Relaxed crystal structures

AgAu7 (Fm-3m), relaxed in r2SCAN+rVV10:
{"group": "Fm-3m", "cell": {"a": 8.191}, "sites": [["Ag", "4a", 0, 0, 0], ["Au", "4b", 0.5, 0.5, 0.5], ["Au", "24d", 0, 0.25, 0.25]]}

ThAu2In (Fm-3m), relaxed in r2SCAN+rVV10:
{"group": "Fm-3m", "cell": {"a": 7.108}, "sites": [["Th", "4a", 0, 0, 0], ["Au", "8c", 0.25, 0.25, 0.25], ["In", "4b", 0.5, 0.5, 0.5]]}

Au7Hg (Fm-3m), relaxed in r2SCAN+rVV10:
{"group": "Fm-3m", "cell": {"a": 8.264}, "sites": [["Au", "4a", 0, 0, 0], ["Au", "24d", 0, 0.25, 0.25], ["Hg", "4b", 0.5, 0.5, 0.5]]}

Au2ZrIn (Fm-3m), relaxed in r2SCAN+rVV10:
{"group": "Fm-3m", "cell": {"a": 6.74}, "sites": [["Au", "8c", 0.25, 0.25, 0.25], ["Zr", "4a", 0, 0, 0], ["In", "4b", 0.5, 0.5, 0.5]]}

YbAu2In (Fm-3m), relaxed in r2SCAN+rVV10:
{"group": "Fm-3m", "cell": {"a": 6.895}, "sites": [["Yb", "4a", 0, 0, 0], ["Au", "8c", 0.25, 0.25, 0.25], ["In", "4b", 0.5, 0.5, 0.5]]}

YbAu2In (Fm-3m), relaxed in PBEsol:
{"group": "Fm-3m", "cell": {"a": 6.876}, "sites": [["Yb", "4a", 0, 0, 0], ["Au", "8c", 0.25, 0.25, 0.25], ["In", "4b", 0.5, 0.5, 0.5]]}

Au7Hg (Fm-3m), relaxed in PBEsol:
{"group": "Fm-3m", "cell": {"a": 8.228}, "sites": [["Au", "4a", 0, 0, 0], ["Au", "24d", 0, 0.25, 0.25], ["Hg", "4b", 0.5, 0.5, 0.5]]}

MgAu7 (Fm-3m), relaxed in r2SCAN+rVV10:
{"group": "Fm-3m", "cell": {"a": 8.19}, "sites": [["Mg", "4a", 0, 0, 0], ["Au", "4b", 0.5, 0.5, 0.5], ["Au", "24d", 0, 0.25, 0.25]]}

ScAu2In (Fm-3m), relaxed in r2SCAN+rVV10:
{"group": "Fm-3m", "cell": {"a": 6.705}, "sites": [["Sc", "4a", 0, 0, 0], ["Au", "8c", 0.25, 0.25, 0.25], ["In", "4b", 0.5, 0.5, 0.5]]}

PdAu7 (Fm-3m), relaxed in r2SCAN+rVV10:
{"group": "Fm-3m", "cell": {"a": 8.143}, "sites": [["Pd", "4a", 0, 0, 0], ["Au", "4b", 0.5, 0.5, 0.5], ["Au", "24d", 0, 0.25, 0.25]]}

VAu7 (Fm-3m), relaxed in r2SCAN+rVV10:
{"group": "Fm-3m", "cell": {"a": 8.174}, "sites": [["V", "4a", 0, 0, 0], ["Au", "4b", 0.5, 0.5, 0.5], ["Au", "24d", 0, 0.25, 0.25]]}

RhAu7 (Fm-3m), relaxed in r2SCAN+rVV10:
{"group": "Fm-3m", "cell": {"a": 8.121}, "sites": [["Rh", "4a", 0, 0, 0], ["Au", "4b", 0.5, 0.5, 0.5], ["Au", "24d", 0, 0.25, 0.25]]}

Au2TiAl (Fm-3m), relaxed in r2SCAN+rVV10:
{"group": "Fm-3m", "cell": {"a": 6.39}, "sites": [["Au", "8c", 0.25, 0.25, 0.25], ["Ti", "4a", 0, 0, 0], ["Al", "4b", 0.5, 0.5, 0.5]]}

CaAu2In (Fm-3m), relaxed in r2SCAN+rVV10:
{"group": "Fm-3m", "cell": {"a": 6.935}, "sites": [["Ca", "4a", 0, 0, 0], ["Au", "8c", 0.25, 0.25, 0.25], ["In", "4b", 0.5, 0.5, 0.5]]}
